Relaxed structures from a DFT study of the gas-phase protolysis Zn(C2H5)2 + CH3OH → Zn(C2H5)(CH3O) + C2H6

They can include metastable forms and fragments. Learned potentials proposed many of the starting structures.

A free molecule (3 C, 8 H, 1 O and 1 Zn atoms, singlet), relaxed in ωB97X-D3(BJ):
13
pbc="F F F"
Zn -0.179 0.548 0.191
C 0.034 0.232 -1.707
H -0.502 1.034 -2.243
H 1.1 0.371 -1.956
C -0.448 -1.144 -2.194
H -0.301 -1.265 -3.281
H 0.094 -1.968 -1.701
H -1.521 -1.299 -1.993
C 0.374 0.69 2.999
H 0.676 -0.369 3.125
H -0.137 0.995 3.93
H 1.3 1.293 2.922
O -0.49 0.882 1.908

The reactants' complex (5 C, 14 H, 1 O and 1 Zn atoms, singlet), relaxed in ωB97X-D3(BJ):
21
pbc="F F F"
Zn -0.463 -0.029 -0.922
C 1.043 -1.085 -1.625
H 0.904 -1.266 -2.705
H 1.966 -0.478 -1.554
C 1.254 -2.428 -0.904
H 0.383 -3.094 -1.025
H 1.395 -2.298 0.183
H 2.133 -2.982 -1.28
C -2.152 0.969 -0.686
H -2.991 0.272 -0.863
H -2.229 1.713 -1.501
C -2.358 1.673 0.663
H -1.57 2.424 0.862
H -3.318 2.217 0.724
H -2.356 0.957 1.505
C 1.76 0.52 1.504
H 2.07 1.518 1.149
H 1.987 0.427 2.579
H 2.326 -0.242 0.953
O 0.379 0.277 1.247
H -0.163 0.937 1.696
